Relaxed structures from a DFT study of a free-standing (-111) film of 6 cation layers cut from monoclinic (P21/c) HfO2; bare, doped with 2 Gd for Hf and 1 O vacancy per 44 Å² cell

They can include metastable forms, forms that only their symmetry keeps from distorting, and reference structures, such as a clean host or a free molecule. Many lattices were held, and may come from another functional. Learned potentials proposed many of the starting structures, and made any amorphous part.

A film (2 Gd, 22 Hf and 47 O atoms), relaxed in r2SCAN+rVV10:
71
Lattice="6.6928 0 0 3.2212 6.5086 0 0 0 31.9" pbc="T T F"
O 8.477 4.323 6.985
O 5.52 3.476 7.425
O 0.295 0.132 7.538
O 3.377 2.307 7.898
Hf 3.539 4.418 7.875
Hf 5.364 1.532 8.143
O 7.219 6.454 8.154
Hf 2.073 0.822 8.432
Hf 7.124 4.4 8.416
O 7.313 2.264 8.924
O 5.132 5.35 9.136
O 2.355 4.507 9.478
O 5.117 1.829 10.103
O 2.357 1.103 10.482
O 6.866 4.188 10.713
Hf 7.071 2.024 11.024
O 3.412 6.49 11.153
Hf 5.355 5.562 11.259
Hf 8.809 4.932 11.458
O 4.059 4.027 11.6
Hf 3.847 2.008 11.728
O 7.31 6.345 12.019
O 1.889 2.905 12.234
O 5.774 2.125 12.595
O 5.144 6.017 13.27
O 9.046 5.204 13.64
O 3.617 1.787 13.859
Hf 7.071 6.109 14.162
O 6.875 4.082 14.273
Hf 2.12 3.203 14.42
Hf 5.586 2.525 14.592
O 0.829 1.645 14.727
Hf 3.857 6.126 14.847
O 4.095 3.941 15.152
O 5.353 0.524 15.371
O 5.79 6.221 15.755
O 1.918 3.627 16.399
O 5.83 2.814 16.775
O 3.619 5.905 16.994
Hf 3.869 3.725 17.284
O 3.662 1.695 17.426
Hf 5.598 0.806 17.56
Hf 2.367 0.14 17.748
O 7.527 5.761 17.881
Hf 7.317 3.732 17.986
O 0.871 1.55 18.303
O 5.352 4.644 18.52
O 2.571 3.831 18.849
O 5.406 1.201 19.557
O 2.602 0.431 19.953
O 7.089 3.511 20.127
Hf 7.306 1.331 20.467
O 3.684 5.808 20.618
Hf 5.601 4.929 20.737
Hf 2.381 4.238 20.815
O 4.301 3.358 20.964
Hf 4.125 1.35 21.149
O 7.596 5.67 21.365
O 2.101 2.26 21.687
O 6.061 1.477 22.076
O 5.511 5.143 22.801
O 2.566 4.488 22.933
O 3.767 1.033 23.213
Hf 7.488 5.429 23.455
Hf 2.325 2.46 23.817
Gd 5.724 1.9 24.25
O 7.261 3.598 24.306
Gd 3.974 5.357 24.407
O 1.224 1.027 24.614
O 3.878 3.149 24.915
O 8.663 6.257 24.854

A film (2 Gd, 22 Hf and 47 O atoms), relaxed in r2SCAN+rVV10:
71
Lattice="6.6928 0 0 3.2212 6.5086 0 0 0 31.9" pbc="T T F"
O 8.472 4.348 6.976
O 5.511 3.511 7.42
O 0.288 0.179 7.532
Hf 3.53 4.465 7.872
O 3.37 2.365 7.951
Hf 5.355 1.571 8.141
O 7.197 6.497 8.099
Hf 2.065 0.861 8.434
Hf 7.116 4.447 8.404
O 7.306 2.306 8.931
O 5.124 5.391 9.131
O 2.33 4.611 9.462
O 5.119 1.812 10.108
O 2.35 1.12 10.488
O 6.859 4.222 10.708
Hf 7.059 2.054 11.029
O 0.192 0.019 11.222
Hf 5.348 5.585 11.264
O 4.033 4.045 11.527
Hf 8.802 4.957 11.454
Hf 3.846 2.035 11.729
O 7.307 6.365 12.042
O 1.882 2.932 12.232
O 5.754 2.234 12.589
O 5.158 5.906 13.292
O 9.035 5.185 13.655
O 3.62 1.783 13.852
Hf 7.066 6.103 14.178
Hf 2.117 3.18 14.417
O 6.888 4.092 14.452
O 7.485 1.611 14.583
Hf 5.583 2.503 14.622
Hf 3.85 6.115 14.858
O 4.088 3.921 15.19
O 5.344 0.504 15.42
O 5.766 6.397 15.739
O 1.966 3.3 16.43
O 5.802 2.696 16.812
O 3.626 5.848 16.983
Hf 3.847 3.635 17.328
Hf 5.62 0.682 17.661
O 7.469 5.664 17.719
Hf 2.348 0.103 17.754
O 3.762 1.638 17.877
Hf 7.344 3.64 17.985
O 0.806 1.5 18.381
O 5.338 4.61 18.503
O 2.536 3.921 18.806
O 5.696 0.32 19.81
O 2.394 0.261 19.899
O 7.023 3.404 20.081
Hf 0.679 1.31 20.629
Hf 5.581 4.814 20.628
O 4.252 3.458 20.936
Gd 2.29 4.54 20.926
Gd 4.048 1.28 21.183
O 2.069 2.301 21.791
O 7.028 5.452 21.897
O 4.187 5.97 21.862
O 6.054 1.731 22.16
O 2.407 4.559 23.183
O 3.849 1.099 23.446
Hf 2.375 2.585 23.788
Hf 7.353 5.529 23.964
Hf 3.975 5.644 24.002
Hf 5.772 1.977 24.111
O 1.045 1.131 24.239
O 7.182 3.481 24.346
O 4.202 3.377 24.499
O 5.69 5.591 24.924
O 8.915 6.48 24.89

A film (2 Gd, 22 Hf and 47 O atoms), relaxed in r2SCAN+rVV10:
71
Lattice="6.6928 0 0 3.2212 6.5086 0 0 0 32" pbc="T T F"
O 8.478 4.367 7.012
O 5.518 3.528 7.455
O 0.294 0.194 7.566
Hf 3.537 4.479 7.906
O 3.377 2.376 7.97
O 3.987 0.004 8.148
Hf 5.362 1.587 8.175
Hf 7.122 4.461 8.441
Hf 2.072 0.877 8.467
O 7.313 2.322 8.963
O 5.13 5.407 9.165
O 2.341 4.612 9.5
O 5.124 1.842 10.14
O 2.357 1.143 10.52
O 6.866 4.242 10.742
Hf 7.068 2.074 11.061
O 0.197 0.039 11.24
Hf 5.355 5.607 11.298
Hf 8.808 4.979 11.488
O 4.043 4.068 11.576
Hf 3.852 2.056 11.762
O 7.314 6.388 12.072
O 1.889 2.954 12.265
O 5.764 2.243 12.624
O 5.161 5.952 13.321
O 9.041 5.217 13.686
O 3.626 1.808 13.885
Hf 7.071 6.132 14.21
Hf 2.127 3.21 14.446
O 6.895 4.119 14.46
O 7.499 1.645 14.637
Hf 5.594 2.534 14.65
Hf 3.852 6.146 14.892
O 4.102 3.951 15.206
O 5.352 0.543 15.447
O 5.765 6.398 15.771
O 1.98 3.372 16.457
O 5.818 2.758 16.858
O 3.624 5.861 17.011
Hf 3.874 3.678 17.34
Hf 5.596 0.715 17.687
O 7.479 5.67 17.691
Hf 2.366 0.124 17.778
O 3.735 1.664 17.77
Hf 7.387 3.673 18.015
O 0.817 1.489 18.353
O 5.339 4.652 18.582
O 2.586 3.97 18.847
O 5.447 0.439 19.847
O 2.632 0.273 19.978
O 7.143 3.516 20.137
Gd 0.691 1.295 20.653
Hf 5.66 4.789 20.662
O 4.413 3.208 20.834
Gd 2.392 4.444 20.991
Hf 4.082 1.231 21.303
O 2.28 2.278 21.869
O 7.158 5.526 21.89
O 4.294 5.708 21.991
O 5.895 1.523 22.297
O 2.398 4.486 23.29
O 3.778 1.012 23.463
Hf 2.346 2.51 23.872
Hf 7.338 5.465 23.978
Hf 3.967 5.565 24.099
Hf 5.707 1.883 24.221
O 7.098 3.401 24.248
O 1.008 1.055 24.337
O 4.142 3.248 24.652
O 5.69 5.489 24.988
O 8.855 6.402 24.976

A film (2 Gd, 22 Hf and 47 O atoms), relaxed in r2SCAN+rVV10:
71
Lattice="6.6928 0 0 3.2212 6.5086 0 0 0 31.9" pbc="T T F"
O 8.51 4.358 7.02
O 5.546 3.529 7.465
O 0.323 0.203 7.576
Hf 3.564 4.488 7.919
O 3.407 2.395 8.028
O 4.002 0.012 8.11
Hf 5.389 1.59 8.187
Hf 7.151 4.471 8.445
Hf 2.1 0.882 8.478
O 7.343 2.329 8.98
O 5.161 5.414 9.176
O 2.356 4.669 9.501
O 5.159 1.798 10.155
O 2.385 1.129 10.534
O 6.897 4.242 10.749
Hf 7.095 2.069 11.075
O 0.235 0.04 11.312
Hf 5.385 5.597 11.31
O 4.061 4.056 11.531
Hf 8.837 4.971 11.502
Hf 3.879 2.052 11.772
O 7.343 6.378 12.104
O 1.918 2.949 12.275
O 5.782 2.298 12.622
O 5.207 5.851 13.35
O 9.07 5.17 13.705
O 3.66 1.792 13.887
Hf 7.103 6.102 14.235
Hf 2.156 3.174 14.482
O 0.817 1.608 14.562
O 6.935 4.101 14.584
Hf 5.618 2.508 14.654
Hf 3.895 6.117 14.894
O 4.126 3.92 15.26
O 5.396 0.51 15.434
O 5.79 6.495 15.776
O 2.029 3.183 16.498
O 5.789 2.634 16.853
O 3.68 5.812 17.016
Hf 3.896 3.623 17.402
O 7.507 5.651 17.581
Hf 5.681 0.651 17.663
Hf 2.388 0.052 17.807
Hf 7.362 3.638 18.019
O 3.832 1.634 18.234
O 0.858 1.482 18.401
O 5.433 4.597 18.482
O 2.514 4.015 18.791
O 5.612 0.267 19.74
O 2.531 0.106 19.982
O 7.135 3.509 20.207
O 4.362 3.335 20.454
Hf 4.079 1.355 20.613
Gd 0.661 1.302 20.802
Gd 2.4 4.435 20.92
Hf 5.691 4.752 20.906
O 4.027 5.763 21.715
O 2.558 2.145 21.837
O 7.313 5.718 21.923
O 5.397 1.62 22.088
O 5.551 4.191 23.091
O 0.789 1.205 23.322
O 2.552 4.293 23.335
Hf 4.02 5.75 23.721
Hf 5.758 2.197 23.946
Hf 2.361 2.336 23.893
Hf 7.353 5.265 23.907
O 5.653 0.019 24.523
O 5.816 6.446 24.512
O 7.379 3.315 24.753
O 4.05 2.436 24.88

A film (2 Gd, 22 Hf and 47 O atoms), relaxed in r2SCAN+rVV10:
71
Lattice="6.6928 0 0 3.2212 6.5086 0 0 0 32.4" pbc="T T F"
O 8.524 4.27 7.019
O 5.534 3.481 7.456
O 0.336 0.15 7.565
Hf 3.564 4.452 7.93
O 7.187 6.478 7.982
Hf 5.385 1.534 8.163
O 3.417 2.374 8.157
Hf 7.144 4.435 8.428
Hf 2.105 0.824 8.488
O 7.335 2.283 8.958
O 5.171 5.37 9.204
O 9.017 4.754 9.477
O 5.184 1.599 10.142
O 2.375 1.061 10.554
O 6.894 4.176 10.723
Hf 7.086 2.002 11.047
O 4.018 3.959 11.448
Hf 5.372 5.5 11.367
O 3.502 6.484 11.424
Hf 8.819 4.948 11.489
Hf 3.917 1.953 11.76
O 7.27 6.284 12.146
O 1.891 2.924 12.278
O 5.794 2.262 12.555
O 5.234 5.424 13.504
O 9.053 5.152 13.64
O 3.594 1.678 13.853
Hf 2.139 3.1 14.325
Hf 7.11 6.035 14.345
O 0.909 1.54 14.702
Gd 5.561 2.633 14.742
Hf 3.823 6.055 14.994
O 7.277 4.121 15.165
O 5.362 0.44 15.513
O 3.635 3.87 15.532
O 5.725 6.197 15.884
O 5.686 2.761 17.01
O 3.58 5.884 17.138
O 3.465 1.798 17.509
Hf 3.957 3.781 17.616
Hf 5.562 0.817 17.722
Hf 2.335 0.186 17.899
O 7.476 5.896 18.023
Gd 7.295 3.75 18.139
O 0.81 1.467 18.492
O 5.326 4.725 18.763
O 2.625 3.884 19.063
O 5.351 1.294 19.722
O 2.577 0.474 20.111
O 7.086 3.533 20.397
Hf 7.298 1.36 20.622
O 3.62 5.857 20.776
Hf 5.582 4.96 20.925
Hf 2.332 4.314 21.111
O 4.278 3.399 21.222
Hf 4.082 1.351 21.325
O 7.518 5.709 21.647
O 2.116 2.254 21.875
O 6.034 1.525 22.249
O 5.33 5.39 22.891
O 2.55 4.529 23.219
O 3.844 1.107 23.441
Hf 2.388 2.544 23.922
Hf 7.253 5.484 23.948
Hf 5.791 1.838 24.208
O 7.15 3.426 24.179
O 1.084 1.068 24.474
Hf 4.145 5.462 24.493
O 4.166 3.243 24.816
O 8.859 6.401 24.938
O 5.901 5.553 25.381

A film (2 Gd, 22 Hf and 47 O atoms), relaxed in r2SCAN+rVV10:
71
Lattice="6.6928 0 0 3.2212 6.5086 0 0 0 32.2" pbc="T T F"
O 8.582 4.222 6.987
O 5.571 3.462 7.391
O 0.385 0.136 7.49
O 7.213 6.476 7.85
Hf 3.611 4.439 7.909
Hf 5.44 1.512 8.092
O 3.475 2.384 8.225
Hf 2.149 0.81 8.407
Hf 7.184 4.425 8.37
O 7.386 2.275 8.9
O 5.228 5.355 9.131
O 9.034 4.863 9.432
O 5.273 1.505 10.063
O 2.361 0.986 10.469
O 6.947 4.132 10.665
Hf 7.143 1.957 11.019
O 4.046 3.965 11.282
Hf 5.448 5.464 11.307
Hf 8.836 4.892 11.451
Hf 3.93 1.968 11.601
O 3.588 6.44 11.715
O 7.345 6.36 11.99
O 1.974 2.882 12.172
O 5.785 2.255 12.434
O 5.576 5.098 13.377
O 3.651 1.729 13.727
O 8.661 4.946 13.704
Hf 7.129 6.261 14.199
Hf 2.28 3.083 14.466
O 0.93 1.711 14.573
Gd 5.644 2.701 14.587
Gd 3.847 6.055 14.746
O 3.957 3.863 15.319
O 5.337 0.568 15.403
O 5.892 6.143 15.76
O 8.402 3.67 16.35
O 5.755 2.846 16.924
O 3.603 5.921 17.063
O 3.569 1.713 17.4
Hf 3.795 3.755 17.402
Hf 5.556 0.824 17.574
Hf 2.318 0.153 17.77
Hf 7.256 3.765 18.05
O 7.479 5.796 17.964
O 0.824 1.572 18.334
O 5.296 4.671 18.581
O 2.489 3.82 18.929
O 5.341 1.251 19.583
O 2.536 0.455 19.947
O 7.025 3.524 20.198
Hf 7.267 1.35 20.456
O 3.578 5.838 20.587
Hf 5.527 4.941 20.747
Hf 2.285 4.306 20.949
O 4.23 3.382 21.049
Hf 4.05 1.336 21.16
O 7.468 5.685 21.486
O 2.068 2.249 21.71
O 5.997 1.519 22.088
O 5.279 5.379 22.72
O 2.509 4.518 23.059
O 3.802 1.097 23.27
Hf 2.346 2.532 23.758
Hf 7.208 5.471 23.78
Hf 5.748 1.828 24.046
O 7.109 3.415 24.015
O 1.042 1.057 24.313
Hf 4.101 5.451 24.325
O 4.124 3.229 24.653
O 8.814 6.391 24.771
O 5.857 5.541 25.213

A film (2 Gd, 22 Hf and 47 O atoms), relaxed in r2SCAN+rVV10:
71
Lattice="6.6928 0 0 3.2212 6.5086 0 0 0 32.5" pbc="T T F"
O 8.55 4.361 6.987
O 5.568 3.56 7.427
O 0.364 0.227 7.539
Hf 3.595 4.527 7.893
O 4.01 0.044 7.994
Hf 5.418 1.615 8.135
O 3.446 2.442 8.084
Hf 7.177 4.508 8.403
Hf 2.136 0.904 8.461
O 7.367 2.36 8.93
O 5.2 5.445 9.17
O 2.367 4.781 9.453
O 5.208 1.726 10.115
O 2.411 1.153 10.523
O 6.923 4.255 10.702
Hf 7.114 2.088 11.022
O 0.299 0.058 11.328
Hf 5.405 5.596 11.326
O 4.065 4.049 11.47
Hf 8.856 5.032 11.458
Hf 3.957 2.037 11.742
O 7.309 6.365 12.095
O 1.933 2.999 12.237
O 5.838 2.312 12.564
O 5.231 5.644 13.449
O 9.086 5.271 13.609
O 3.619 1.735 13.828
Hf 2.149 3.175 14.267
Hf 7.126 6.11 14.292
O 0.961 1.6 14.751
Gd 5.588 2.643 14.77
O 7.213 4.171 14.93
Hf 3.86 6.111 14.98
O 3.67 3.919 15.435
O 5.373 0.467 15.553
O 5.758 6.2 15.898
O 5.88 2.776 17.13
O 3.643 6.003 17.172
O 3.616 1.578 17.599
Hf 5.56 0.756 17.74
Gd 3.837 3.747 17.658
Hf 2.358 0.098 17.905
O 7.528 5.597 17.926
Hf 7.12 3.686 18.494
O 0.854 1.528 18.606
O 5.368 4.709 18.918
O 2.332 3.792 19.221
O 5.336 1.103 19.798
O 2.536 0.387 20.229
O 6.925 3.414 20.535
Hf 7.268 1.239 20.705
O 3.561 5.752 20.905
Hf 5.493 4.898 21.069
Hf 2.256 4.211 21.238
O 4.201 3.297 21.266
Hf 4.052 1.255 21.403
O 7.448 5.593 21.764
O 2.046 2.174 21.982
O 5.983 1.435 22.341
O 5.257 5.284 23.035
O 2.495 4.432 23.354
O 3.787 1.008 23.524
Hf 2.331 2.439 24.029
Hf 7.187 5.387 24.075
Hf 5.732 1.74 24.302
O 7.091 3.329 24.295
O 1.022 0.965 24.578
Hf 4.076 5.362 24.633
O 4.111 3.131 24.928
O 8.791 6.313 25.056
O 5.84 5.459 25.513
